Relaxed structures from a DFT study of Ge on Sn's site in free-standing monolayer 1T-SnSe2

They can include metastable forms and reference structures, such as a clean host or a free molecule. Learned potentials proposed many of the starting structures, and made any amorphous part.

A slab (GeSe72Sn35, charge +2), relaxed in HSE06:
108
Lattice="22.9362 0 0 -11.4681 19.8634 0 0 0 19" pbc="T T F"
Se 0.051 0.926 7.547
Se 20.771 1.552 7.711
Se 17.175 1.169 7.972
Se 11.56 17.352 7.991
Se 7.694 17.631 7.98
Se 9.541 1.098 8.124
Se 13.364 1.117 8.075
Se 11.44 4.416 8.122
Se 15.271 4.45 8.109
Se 19.085 4.552 8.138
Se 7.629 10.981 8.139
Se 9.555 14.222 8.061
Se 13.441 14.225 8.127
Se 1.915 14.349 8.146
Se 5.747 14.324 8.097
Se -0.006 17.657 8.138
Se 3.828 17.667 8.064
Se 5.682 1.062 8.178
Se 7.589 4.391 8.15
Se 0.043 4.58 8.188
Se 5.692 7.687 8.177
Se 9.534 7.696 8.152
Se 13.37 7.717 8.165
Se -1.936 7.799 8.206
Se 1.906 7.762 8.232
Se 17.19 7.761 8.195
Se 3.82 11.038 8.173
Se 11.472 10.982 8.155
Se 15.301 11.001 8.193
Se -3.836 11.057 8.21
Se -0.001 11.056 8.203
Se -5.734 14.335 8.196
Se -1.914 14.354 8.189
Se -7.626 17.679 8.194
Se -3.831 17.654 8.203
Se 3.688 4.335 8.253
Ge 11.53 19.311 9.414
Sn 19.046 0.018 9.453
Sn 9.528 16.412 9.545
Sn 15.289 0.016 9.603
Sn 17.193 3.364 9.637
Sn 5.734 16.545 9.599
Sn 11.497 0.003 9.68
Sn 5.707 3.312 9.733
Sn 9.55 3.308 9.691
Sn 13.372 3.317 9.663
Sn -1.904 3.435 9.688
Sn 7.629 6.607 9.724
Sn 11.455 6.605 9.714
Sn 15.276 6.627 9.736
Sn 5.727 9.932 9.733
Sn 9.545 9.894 9.721
Sn 7.633 13.192 9.676
Sn 11.468 13.168 9.7
Sn 0.014 13.26 9.747
Sn 3.829 13.253 9.708
Sn 13.439 16.375 9.662
Sn -1.874 16.545 9.747
Sn 1.93 16.56 9.681
Sn -3.745 19.856 9.733
Sn -3.857 6.681 9.776
Sn -0.054 6.737 9.785
Sn 3.811 6.679 9.791
Sn 13.372 9.896 9.751
Sn 17.192 9.928 9.783
Sn -1.924 9.979 9.779
Sn 1.914 9.977 9.775
Sn -3.804 13.233 9.771
Sn 15.31 13.167 9.761
Sn -5.678 16.482 9.768
Sn -7.394 19.738 9.88
Sn 1.807 3.579 9.962
Se 9.715 18.903 10.864
Se -9.688 18.868 11.01
Se -0.025 2.154 11.052
Se 19.118 2.151 11.104
Se 5.827 18.773 11.121
Se 3.752 2.127 11.24
Se 11.472 2.197 11.238
Se 15.317 2.188 11.186
Se 11.443 15.448 11.208
Se 3.868 15.486 11.231
Se 7.668 15.487 11.186
Se 1.968 18.775 11.222
Se 7.624 2.182 11.272
Se -1.941 5.549 11.324
Se 5.704 5.496 11.306
Se 9.531 5.486 11.274
Se 13.362 5.487 11.269
Se 17.177 5.499 11.295
Se 7.629 8.812 11.29
Se 11.444 8.802 11.296
Se 15.268 8.816 11.33
Se 3.839 8.876 11.34
Se -5.734 12.148 11.347
Se 9.543 12.132 11.264
Se 13.358 12.129 11.309
Se -1.896 12.171 11.341
Se 1.935 12.184 11.316
Se 5.749 12.167 11.277
Se -7.646 15.45 11.313
Se -3.792 15.441 11.338
Se 0.042 15.474 11.297
Se -1.867 18.765 11.293
Se -3.835 8.86 11.355
Se -0.01 8.889 11.36
Se -5.652 18.679 11.417
Se 1.909 5.671 11.453

A slab (GeSe72Sn35, charge +1, net moment 1 μB), relaxed in HSE06:
108
Lattice="22.9362 0 0 -11.4681 19.8634 0 0 0 19" pbc="T T F"
Se 1.136 1.262 7.71
Se 21.709 1.313 7.658
Se 3.782 4.374 7.912
Se 7.633 4.392 7.949
Se 15.298 4.394 7.949
Se 19.138 4.388 7.907
Se 0 4.677 7.868
Se 9.544 1.08 7.995
Se 13.396 1.081 7.994
Se 11.466 4.403 7.964
Se 5.724 7.724 7.975
Se 9.553 7.73 7.981
Se 13.38 7.73 7.981
Se 17.207 7.729 7.973
Se -1.92 7.804 7.982
Se 1.919 7.804 7.985
Se -3.838 11.073 8.026
Se 0.001 11.063 8.036
Se 3.838 11.073 8.028
Se 7.648 11.051 8.036
Se 11.467 11.06 8.044
Se 15.287 11.051 8.034
Se 0 17.641 8.046
Se 5.645 1.009 8.084
Se 17.3 1.014 8.08
Se -5.757 14.378 8.073
Se -1.919 14.358 8.06
Se 1.921 14.358 8.061
Se 5.758 14.378 8.076
Se 9.565 14.389 8.121
Se 13.372 14.387 8.116
Se -3.853 17.644 8.094
Se 3.854 17.645 8.092
Se -7.689 17.743 8.19
Se 7.686 17.738 8.188
Se 11.466 17.686 8.217
Sn -1.803 3.367 9.388
Sn 1.781 3.376 9.402
Sn 5.704 3.302 9.488
Sn 9.55 3.311 9.528
Sn 13.385 3.312 9.528
Sn 17.228 3.305 9.489
Sn -3.808 6.627 9.51
Sn 3.803 6.626 9.512
Sn 7.636 6.609 9.521
Sn 11.467 6.614 9.53
Sn 15.297 6.611 9.522
Sn 7.686 0 9.609
Sn 15.259 0.001 9.607
Sn -0.003 6.711 9.555
Sn 5.734 9.927 9.578
Sn 9.555 9.92 9.58
Sn 13.379 9.92 9.579
Sn 17.2 9.927 9.576
Sn -1.926 9.958 9.586
Sn 1.925 9.958 9.588
Sn -3.826 13.238 9.618
Sn 0.001 13.245 9.615
Sn 3.828 13.239 9.62
Sn 7.656 13.234 9.642
Sn 15.281 13.231 9.639
Sn -1.903 16.545 9.632
Sn 1.907 16.546 9.631
Sn 0.003 19.861 9.57
Sn 11.466 13.231 9.659
Sn -5.717 16.51 9.684
Sn 5.722 16.514 9.683
Sn 13.35 16.545 9.736
Sn 9.584 16.553 9.743
Ge 11.495 19.773 9.836
Sn -7.472 19.725 9.917
Sn 7.49 19.733 9.909
Se 3.681 2.216 11.004
Se 19.244 2.225 11.01
Se 7.613 2.221 11.103
Se 11.467 2.215 11.099
Se 15.321 2.222 11.102
Se -0.012 2.273 11.067
Se -1.915 5.486 11.052
Se 1.911 5.49 11.06
Se 5.705 5.483 11.063
Se 9.543 5.503 11.088
Se 13.389 5.505 11.088
Se 17.226 5.488 11.064
Se -3.828 8.809 11.123
Se 3.827 8.808 11.125
Se 7.636 8.792 11.12
Se 11.467 8.797 11.125
Se 15.297 8.795 11.12
Se -0.001 8.842 11.15
Se -5.735 12.124 11.172
Se -1.913 12.134 11.175
Se 1.913 12.134 11.176
Se 5.734 12.123 11.174
Se 9.555 12.102 11.192
Se 13.38 12.104 11.19
Se -7.637 15.448 11.241
Se -3.801 15.425 11.213
Se 0.002 15.447 11.193
Se 3.804 15.428 11.213
Se 7.637 15.448 11.245
Se -1.887 18.772 11.171
Se 1.892 18.773 11.17
Se 11.47 15.407 11.294
Se -5.601 18.704 11.342
Se 5.611 18.711 11.334
Se -9.565 18.791 11.291
Se 9.567 18.794 11.291

A slab (GeSe72Sn35), relaxed in HSE06:
108
Lattice="22.9362 0 0 -11.4681 19.8634 0 0 0 19" pbc="T T F"
Se 5.709 1.098 7.938
Se 9.548 1.098 7.938
Se 13.386 1.098 7.934
Se 17.228 1.098 7.931
Se 0 4.406 7.941
Se 3.805 4.394 7.938
Se 7.639 4.41 7.93
Se 11.467 4.412 7.926
Se 15.296 4.411 7.925
Se 19.132 4.394 7.932
Se -1.907 7.721 7.945
Se 1.909 7.72 7.947
Se 5.725 7.721 7.938
Se 9.554 7.726 7.927
Se 13.381 7.727 7.926
Se 17.21 7.722 7.934
Se -3.82 11.038 7.948
Se 3.82 11.036 7.948
Se 7.644 11.044 7.937
Se 11.468 11.043 7.93
Se 15.291 11.046 7.938
Se 5.736 14.35 7.946
Se 9.565 14.371 7.937
Se 13.371 14.371 7.938
Se -7.651 17.66 7.945
Se -0.001 17.653 7.948
Se 3.828 17.655 7.944
Se 7.652 17.659 7.94
Se 1.809 1.044 7.982
Se 21.128 1.044 7.98
Se 0 11.034 7.952
Se -1.912 14.347 7.954
Se 1.912 14.346 7.952
Se -5.736 14.352 7.951
Se -3.828 17.656 7.95
Se 11.469 17.775 7.983
Ge 0.001 -0.002 9.497
Sn 3.788 0 9.502
Sn 7.63 0 9.504
Sn 11.468 0 9.5
Sn 15.307 0 9.497
Sn 19.149 0 9.498
Sn -1.893 3.279 9.499
Sn 1.892 3.28 9.502
Sn 5.725 3.306 9.492
Sn 9.554 3.309 9.489
Sn 13.382 3.309 9.485
Sn 17.211 3.306 9.485
Sn -3.815 6.607 9.497
Sn 0 6.611 9.509
Sn 3.814 6.607 9.503
Sn 7.642 6.62 9.49
Sn 11.468 6.622 9.484
Sn 15.294 6.62 9.486
Sn -5.734 9.932 9.5
Sn -1.911 9.928 9.512
Sn 1.911 9.928 9.513
Sn 5.734 9.932 9.502
Sn 9.556 9.935 9.49
Sn 13.379 9.936 9.489
Sn -3.825 13.244 9.515
Sn 0 13.242 9.516
Sn 3.826 13.243 9.512
Sn -7.653 13.256 9.503
Sn 7.653 13.256 9.501
Sn 11.467 13.253 9.492
Sn -9.574 16.583 9.504
Sn -5.742 16.559 9.515
Sn -1.914 16.555 9.515
Sn 1.914 16.554 9.511
Sn 5.742 16.557 9.508
Sn 9.572 16.585 9.502
Se 0 2.088 11.018
Se 15.297 2.208 11.05
Se 9.556 5.518 11.049
Se 13.381 5.517 11.046
Se 11.468 8.829 11.049
Se -9.66 18.821 11.021
Se 9.659 18.82 11.019
Se 3.816 2.203 11.06
Se 7.64 2.209 11.056
Se 11.47 2.211 11.053
Se 19.119 2.204 11.055
Se -1.904 5.493 11.063
Se 1.902 5.493 11.066
Se 5.732 5.512 11.056
Se 17.204 5.512 11.05
Se -3.824 8.818 11.063
Se 0 8.82 11.072
Se 3.823 8.82 11.066
Se 7.648 8.827 11.055
Se 15.288 8.826 11.052
Se -5.742 12.142 11.067
Se -1.913 12.136 11.075
Se 1.914 12.137 11.074
Se 5.742 12.142 11.065
Se 9.56 12.144 11.055
Se 13.375 12.143 11.056
Se -7.662 15.469 11.069
Se -3.828 15.453 11.075
Se 0.001 15.452 11.075
Se 3.829 15.453 11.071
Se 7.66 15.469 11.066
Se 11.467 15.458 11.06
Se -5.759 18.766 11.069
Se -1.917 18.766 11.067
Se 1.92 18.766 11.063
Se 5.759 18.765 11.062

A slab (GeSe72Sn35, charge -1, net moment 1 μB), relaxed in r2SCAN+rVV10:
108
Lattice="22.8928 0 0 -11.4464 19.8258 0 0 0 19" pbc="T T F"
Se 5.69 1.099 7.92
Se 9.539 1.1 7.922
Se 13.356 1.1 7.924
Se 17.207 1.099 7.926
Se -0.002 4.401 7.927
Se 3.795 4.378 7.921
Se 7.626 4.402 7.918
Se 11.448 4.396 7.919
Se 15.269 4.402 7.922
Se 19.098 4.375 7.926
Se -1.896 7.708 7.929
Se 1.896 7.709 7.927
Se 5.721 7.71 7.922
Se 9.532 7.714 7.917
Se 13.364 7.714 7.919
Se 17.172 7.709 7.924
Se -3.814 11.013 7.927
Se 0 11.006 7.929
Se 3.815 11.015 7.927
Se 7.63 11.016 7.922
Se 11.447 11.021 7.919
Se 15.264 11.015 7.923
Se -5.717 14.328 7.926
Se -1.914 14.322 7.928
Se 1.915 14.323 7.929
Se 5.718 14.329 7.928
Se 13.339 14.349 7.922
Se 9.553 14.351 7.923
Se -7.636 17.625 7.923
Se -3.82 17.613 7.925
Se 0.001 17.622 7.927
Se 3.822 17.614 7.929
Se 7.634 17.626 7.928
Se 1.834 1.06 7.954
Se 21.059 1.059 7.962
Se 11.443 17.707 7.957
Ge 0.001 -0.001 9.505
Sn 3.773 0 9.497
Sn 7.612 0 9.499
Sn 11.447 0 9.499
Sn 15.282 0 9.503
Sn 19.121 0 9.508
Sn -1.885 3.266 9.507
Sn 1.886 3.267 9.5
Sn 5.71 3.296 9.491
Sn 9.534 3.301 9.494
Sn 13.359 3.301 9.497
Sn 17.182 3.297 9.498
Sn -3.805 6.591 9.502
Sn 0.001 6.593 9.508
Sn 3.805 6.591 9.5
Sn 7.626 6.606 9.493
Sn 11.447 6.609 9.492
Sn 15.267 6.606 9.497
Sn -5.723 9.913 9.5
Sn -1.908 9.907 9.505
Sn 1.908 9.907 9.504
Sn 5.723 9.913 9.498
Sn 9.538 9.919 9.494
Sn 13.355 9.919 9.495
Sn -7.64 13.235 9.5
Sn -3.82 13.22 9.502
Sn 0 13.217 9.504
Sn 3.821 13.22 9.504
Sn 7.641 13.235 9.5
Sn 11.446 13.233 9.494
Sn -5.735 16.529 9.504
Sn -1.912 16.525 9.502
Sn 1.913 16.525 9.505
Sn 5.736 16.529 9.509
Sn -9.561 16.559 9.499
Sn 9.559 16.559 9.503
Se 0.003 2.12 11.049
Se -9.607 18.766 11.047
Se 3.812 2.2 11.075
Se 7.625 2.213 11.071
Se 11.445 2.203 11.072
Se 15.266 2.212 11.076
Se 19.081 2.202 11.082
Se -1.891 5.478 11.081
Se 1.893 5.476 11.079
Se 5.73 5.497 11.071
Se 9.532 5.503 11.068
Se 13.36 5.504 11.071
Se 17.164 5.499 11.076
Se -3.816 8.811 11.077
Se 0 8.805 11.081
Se 3.816 8.811 11.076
Se 7.631 8.811 11.07
Se 11.446 8.819 11.069
Se 15.262 8.812 11.072
Se -5.723 12.116 11.076
Se -1.915 12.112 11.08
Se 1.915 12.111 11.08
Se 5.724 12.115 11.076
Se 9.55 12.115 11.073
Se 13.344 12.116 11.073
Se -3.821 15.424 11.079
Se -0.001 15.429 11.08
Se 3.82 15.422 11.081
Se 7.65 15.447 11.081
Se 11.447 15.425 11.077
Se -7.649 15.45 11.078
Se -5.758 18.727 11.076
Se -1.908 18.725 11.076
Se 1.907 18.725 11.078
Se 5.756 18.725 11.083
Se 9.611 18.764 11.052

A slab (GeSe72Sn35, charge -1, net moment 1 μB), relaxed in HSE06:
108
Lattice="22.9362 0 0 -11.4681 19.8634 0 0 0 19" pbc="T T F"
Se 5.701 1.101 7.938
Se 9.557 1.101 7.937
Se 13.378 1.101 7.935
Se 17.234 1.1 7.934
Se 0.001 4.412 7.936
Se 3.804 4.388 7.938
Se 7.639 4.411 7.933
Se 11.467 4.405 7.93
Se 15.296 4.411 7.93
Se 19.132 4.388 7.934
Se -1.899 7.728 7.942
Se 1.9 7.728 7.944
Se 5.732 7.727 7.938
Se 9.548 7.729 7.931
Se 13.387 7.73 7.93
Se 17.204 7.727 7.935
Se -3.82 11.037 7.945
Se 0.001 11.028 7.949
Se 3.821 11.036 7.946
Se 7.643 11.036 7.938
Se 11.468 11.042 7.933
Se 15.294 11.036 7.937
Se -1.917 14.349 7.949
Se 1.918 14.349 7.948
Se -5.725 14.355 7.943
Se 5.726 14.353 7.943
Se 9.571 14.375 7.938
Se 13.366 14.375 7.938
Se -3.825 17.645 7.943
Se 3.826 17.644 7.941
Se -7.649 17.659 7.939
Se 0 17.654 7.944
Se 7.648 17.657 7.937
Se 1.848 1.067 7.964
Se 21.087 1.067 7.96
Se 11.468 17.728 7.963
Sn 3.778 0 9.502
Sn 7.626 0 9.501
Sn 11.468 0 9.499
Sn 15.311 0 9.497
Sn 19.159 0 9.498
Sn -1.888 3.27 9.497
Sn 1.887 3.273 9.501
Sn 5.72 3.303 9.495
Sn 9.552 3.307 9.491
Sn 13.384 3.307 9.49
Sn 17.216 3.303 9.49
Sn -3.813 6.603 9.498
Sn 0 6.606 9.507
Sn 3.813 6.604 9.501
Sn 7.64 6.618 9.493
Sn 11.468 6.621 9.489
Sn 15.296 6.618 9.49
Sn -5.734 9.932 9.5
Sn -1.912 9.926 9.508
Sn 1.912 9.926 9.51
Sn 5.734 9.932 9.501
Sn 9.556 9.937 9.492
Sn 13.38 9.938 9.492
Sn -3.828 13.245 9.509
Sn 0 13.242 9.511
Sn 3.828 13.245 9.509
Sn -7.655 13.26 9.501
Sn 7.655 13.259 9.5
Sn 11.468 13.258 9.495
Sn -9.579 16.591 9.501
Sn -5.747 16.561 9.507
Sn -1.916 16.556 9.509
Sn 1.917 16.556 9.508
Sn 5.748 16.561 9.506
Sn 9.578 16.592 9.502
Ge -11.468 19.861 9.493
Se -0.001 2.133 11.033
Se -9.621 18.797 11.036
Se 9.619 18.798 11.035
Se 3.819 2.205 11.063
Se 7.643 2.219 11.058
Se 11.469 2.209 11.054
Se 15.294 2.219 11.055
Se 19.117 2.205 11.059
Se -1.898 5.488 11.061
Se 1.898 5.49 11.065
Se 5.743 5.509 11.059
Se 9.551 5.514 11.052
Se 13.386 5.514 11.05
Se 17.194 5.509 11.055
Se -3.826 8.827 11.062
Se 0 8.821 11.069
Se 3.826 8.828 11.065
Se 7.648 8.827 11.056
Se 11.468 8.835 11.052
Se 15.289 8.827 11.055
Se -5.736 12.136 11.063
Se -1.919 12.134 11.07
Se 1.919 12.135 11.07
Se 5.736 12.137 11.064
Se 9.568 12.136 11.058
Se 13.368 12.135 11.058
Se -7.664 15.476 11.064
Se -3.828 15.453 11.069
Se 0.001 15.459 11.069
Se 3.829 15.454 11.068
Se 7.662 15.475 11.064
Se 11.468 15.453 11.063
Se -5.766 18.762 11.065
Se -1.91 18.763 11.063
Se 1.912 18.763 11.062
Se 5.766 18.763 11.061

A slab (GeSe72Sn35, charge -2), relaxed in r2SCAN+rVV10:
108
Lattice="22.8928 0 0 -11.4464 19.8258 0 0 0 19" pbc="T T F"
Se 1.868 1.079 7.937
Se 5.682 1.101 7.918
Se 9.549 1.102 7.92
Se 13.346 1.103 7.924
Se 17.21 1.101 7.926
Se 21.022 1.078 7.941
Se -0.001 4.403 7.919
Se 3.795 4.371 7.918
Se 7.625 4.402 7.916
Se 11.448 4.388 7.918
Se 15.269 4.402 7.923
Se 19.097 4.37 7.925
Se -1.889 7.719 7.925
Se 1.887 7.72 7.923
Se 5.729 7.718 7.92
Se 9.524 7.72 7.917
Se 13.37 7.719 7.92
Se 17.164 7.717 7.925
Se -3.815 11.014 7.93
Se 0 10.999 7.931
Se 3.814 11.016 7.93
Se 7.628 11.007 7.924
Se 11.446 11.022 7.922
Se 15.265 11.005 7.924
Se -5.706 14.331 7.924
Se -1.921 14.326 7.931
Se 1.922 14.327 7.933
Se 5.705 14.332 7.929
Se 9.558 14.354 7.926
Se 13.333 14.353 7.924
Se -7.634 17.623 7.919
Se -3.818 17.6 7.923
Se 0.001 17.622 7.93
Se 3.818 17.601 7.929
Se 7.632 17.624 7.925
Se 11.445 17.666 7.94
Ge 0 0.001 9.5
Sn 3.765 0 9.497
Sn 7.608 0 9.497
Sn 11.446 0 9.5
Sn 15.285 0 9.504
Sn 19.128 0 9.503
Sn -1.883 3.26 9.501
Sn 1.882 3.26 9.497
Sn 5.706 3.294 9.491
Sn 9.532 3.3 9.491
Sn 13.361 3.3 9.496
Sn 17.187 3.295 9.5
Sn -3.804 6.589 9.502
Sn 0 6.588 9.503
Sn 3.804 6.588 9.497
Sn 7.624 6.605 9.491
Sn 11.446 6.609 9.492
Sn 15.269 6.605 9.497
Sn -5.723 9.913 9.502
Sn -1.908 9.905 9.507
Sn 1.908 9.905 9.506
Sn 5.723 9.913 9.5
Sn 9.538 9.921 9.495
Sn 13.354 9.921 9.496
Sn -7.643 13.237 9.501
Sn -3.823 13.221 9.506
Sn 0 13.217 9.509
Sn 3.822 13.221 9.509
Sn 7.642 13.237 9.503
Sn 11.446 13.237 9.499
Sn -5.741 16.531 9.502
Sn -1.915 16.526 9.505
Sn 1.914 16.526 9.509
Sn 5.74 16.532 9.509
Sn -9.565 16.566 9.5
Sn 9.564 16.566 9.503
Se 0.001 2.156 11.059
Se 3.814 2.202 11.075
Se 7.628 2.225 11.071
Se 11.445 2.204 11.071
Se 15.263 2.225 11.079
Se 19.08 2.202 11.082
Se -1.887 5.471 11.078
Se 1.888 5.471 11.075
Se 5.74 5.494 11.071
Se 9.524 5.499 11.067
Se 13.367 5.499 11.071
Se 17.152 5.495 11.078
Se -3.819 8.82 11.079
Se 0 8.804 11.08
Se 3.819 8.819 11.076
Se 7.631 8.81 11.07
Se 11.446 8.826 11.07
Se 15.261 8.811 11.073
Se -5.717 12.109 11.079
Se -1.924 12.107 11.083
Se 1.923 12.106 11.083
Se 5.717 12.107 11.08
Se 9.558 12.106 11.078
Se 13.334 12.107 11.078
Se -3.822 15.425 11.079
Se -0.001 15.438 11.083
Se 3.821 15.423 11.084
Se 11.447 15.423 11.082
Se -7.651 15.456 11.077
Se 7.652 15.455 11.082
Se -9.578 18.749 11.059
Se -5.764 18.725 11.075
Se -1.9 18.723 11.076
Se 1.897 18.723 11.08
Se 5.764 18.725 11.082
Se 9.58 18.748 11.062

A slab (GeSe72Sn35, charge -2, net moment 2 μB), relaxed in r2SCAN+rVV10:
108
Lattice="22.8928 0 0 -11.4464 19.8258 0 0 0 19" pbc="T T F"
Se 1.831 1.065 7.949
Se 5.701 1.098 7.922
Se 9.53 1.105 7.927
Se 13.36 1.097 7.919
Se 17.193 1.104 7.913
Se 21.067 1.056 7.943
Se 0.009 4.397 7.915
Se 3.794 4.382 7.921
Se 7.633 4.397 7.922
Se 11.439 4.401 7.922
Se 15.273 4.397 7.914
Se 19.089 4.382 7.914
Se -1.904 7.719 7.922
Se 1.906 7.71 7.922
Se 5.716 7.715 7.925
Se 9.54 7.711 7.921
Se 13.353 7.72 7.921
Se 17.179 7.71 7.919
Se -3.809 11.01 7.928
Se -0.006 11.011 7.93
Se 3.821 11.008 7.926
Se 7.624 11.016 7.924
Se 11.453 11.014 7.921
Se 15.256 11.018 7.926
Se -5.725 14.332 7.931
Se -1.908 14.321 7.931
Se 1.905 14.326 7.928
Se 5.724 14.323 7.921
Se 9.547 14.35 7.919
Se 13.348 14.344 7.922
Se -7.627 17.618 7.923
Se -3.827 17.617 7.931
Se 0.004 17.615 7.928
Se 3.811 17.615 7.921
Se 7.641 17.617 7.914
Se 11.44 17.706 7.949
Ge 0 0 9.491
Sn 3.772 0.001 9.499
Sn 7.611 0.001 9.505
Sn 11.446 0 9.502
Sn 15.281 0 9.494
Sn 19.12 -0.001 9.49
Sn -1.885 3.267 9.49
Sn 1.887 3.268 9.495
Sn 5.711 3.298 9.498
Sn 9.534 3.302 9.499
Sn 13.359 3.301 9.493
Sn 17.182 3.297 9.488
Sn -3.805 6.592 9.495
Sn 0 6.595 9.501
Sn 3.806 6.592 9.5
Sn 7.626 6.607 9.5
Sn 11.447 6.608 9.498
Sn 15.267 6.606 9.493
Sn -5.724 9.913 9.502
Sn -1.908 9.908 9.505
Sn 1.908 9.908 9.505
Sn 5.723 9.913 9.501
Sn 9.538 9.918 9.498
Sn 13.354 9.918 9.499
Sn -7.642 13.235 9.504
Sn -3.822 13.22 9.51
Sn -0.001 13.218 9.508
Sn 3.82 13.219 9.504
Sn 7.64 13.234 9.498
Sn 11.446 13.231 9.497
Sn -5.736 16.529 9.51
Sn -1.913 16.525 9.51
Sn 1.911 16.524 9.504
Sn 5.735 16.528 9.499
Sn -9.561 16.56 9.5
Sn 9.559 16.558 9.493
Se 0.006 2.116 11.038
Se -9.624 18.772 11.044
Se 9.619 18.762 11.037
Se 3.802 2.209 11.077
Se 7.632 2.211 11.079
Se 11.441 2.211 11.076
Se 15.275 2.209 11.069
Se 19.075 2.206 11.069
Se -1.901 5.479 11.074
Se 1.899 5.473 11.076
Se 5.72 5.502 11.079
Se 9.54 5.499 11.076
Se 13.355 5.505 11.074
Se 17.173 5.492 11.069
Se -3.81 8.806 11.076
Se -0.007 8.81 11.08
Se 3.822 8.808 11.078
Se 7.624 8.818 11.078
Se 11.452 8.816 11.075
Se 15.254 8.816 11.075
Se -5.735 12.117 11.083
Se -1.908 12.106 11.084
Se 1.907 12.114 11.083
Se 5.732 12.112 11.077
Se 9.54 12.119 11.078
Se 13.349 12.11 11.078
Se -7.646 15.447 11.082
Se -3.83 15.431 11.087
Se 0.007 15.427 11.083
Se 3.815 15.43 11.079
Se 7.654 15.447 11.074
Se 11.436 15.433 11.076
Se -5.751 18.724 11.082
Se -1.916 18.731 11.084
Se 1.917 18.722 11.076
Se 5.749 18.729 11.073

A slab (GeSe72Sn35, charge -2), relaxed in HSE06:
108
Lattice="22.9362 0 0 -11.4681 19.8634 0 0 0 19" pbc="T T F"
Se 1.957 1.13 7.918
Se 5.717 1.098 7.949
Se 9.561 1.101 7.943
Se 13.373 1.101 7.942
Se 17.218 1.098 7.946
Se 20.978 1.131 7.915
Se 0 4.423 7.926
Se 3.811 4.402 7.949
Se 7.641 4.41 7.945
Se 11.468 4.406 7.945
Se 15.296 4.411 7.944
Se 19.126 4.403 7.948
Se -1.899 7.737 7.935
Se 1.898 7.737 7.936
Se 5.735 7.729 7.943
Se 9.551 7.727 7.944
Se 13.386 7.728 7.944
Se 17.202 7.731 7.943
Se -3.822 11.037 7.94
Se -0.001 11.034 7.941
Se 3.82 11.035 7.939
Se 7.641 11.03 7.941
Se 11.469 11.04 7.942
Se 15.296 11.033 7.942
Se -1.915 14.348 7.94
Se 1.911 14.347 7.94
Se -5.718 14.352 7.934
Se 5.716 14.351 7.932
Se 9.561 14.362 7.944
Se 13.377 14.364 7.946
Se -3.82 17.64 7.935
Se 3.817 17.64 7.932
Se 11.469 17.605 7.915
Se -7.638 17.653 7.926
Se -0.002 17.655 7.939
Se 7.638 17.653 7.923
Ge -0.001 0.001 9.5
Sn 3.758 0 9.502
Sn 7.621 0 9.501
Sn 11.467 0 9.5
Sn 15.315 0 9.499
Sn 19.178 0 9.498
Sn -1.879 3.254 9.5
Sn 1.879 3.256 9.501
Sn 5.71 3.297 9.507
Sn 9.548 3.305 9.503
Sn 13.388 3.305 9.503
Sn 17.226 3.296 9.505
Sn -3.811 6.6 9.501
Sn 0 6.594 9.497
Sn 3.811 6.601 9.502
Sn 7.637 6.616 9.503
Sn 11.468 6.621 9.503
Sn 15.3 6.616 9.503
Sn -5.735 9.932 9.501
Sn -1.912 9.922 9.5
Sn 1.911 9.922 9.5
Sn 5.734 9.931 9.501
Sn 9.557 9.942 9.502
Sn 13.38 9.942 9.502
Sn -3.833 13.248 9.499
Sn -0.001 13.243 9.499
Sn 3.831 13.247 9.498
Sn -7.658 13.264 9.5
Sn 7.658 13.263 9.498
Sn 11.468 13.27 9.503
Sn -9.59 16.611 9.5
Sn -5.759 16.567 9.496
Sn -1.921 16.559 9.499
Sn 1.919 16.558 9.498
Sn 5.758 16.567 9.493
Sn 9.589 16.609 9.497
Se 3.83 2.211 11.077
Se 7.65 2.223 11.068
Se 11.468 2.208 11.062
Se 15.286 2.224 11.066
Se 19.105 2.211 11.074
Se 0 2.259 11.084
Se -1.909 5.499 11.054
Se 1.907 5.501 11.055
Se 5.751 5.512 11.069
Se 9.555 5.515 11.062
Se 13.381 5.516 11.061
Se 17.185 5.512 11.067
Se -3.829 8.831 11.059
Se -0.002 8.823 11.059
Se 3.827 8.831 11.06
Se 7.648 8.827 11.062
Se 11.469 8.83 11.061
Se 15.289 8.827 11.063
Se -5.735 12.134 11.058
Se -1.92 12.136 11.058
Se 1.916 12.136 11.058
Se 5.734 12.134 11.058
Se 9.571 12.127 11.065
Se 13.367 12.128 11.066
Se 11.469 15.441 11.073
Se -7.658 15.461 11.053
Se -3.829 15.453 11.058
Se -0.002 15.458 11.057
Se 3.827 15.454 11.056
Se 7.659 15.462 11.051
Se -9.509 18.733 11.085
Se 9.512 18.735 11.081
Se -5.75 18.765 11.054
Se -1.907 18.763 11.059
Se 1.905 18.764 11.058
Se 5.751 18.766 11.051
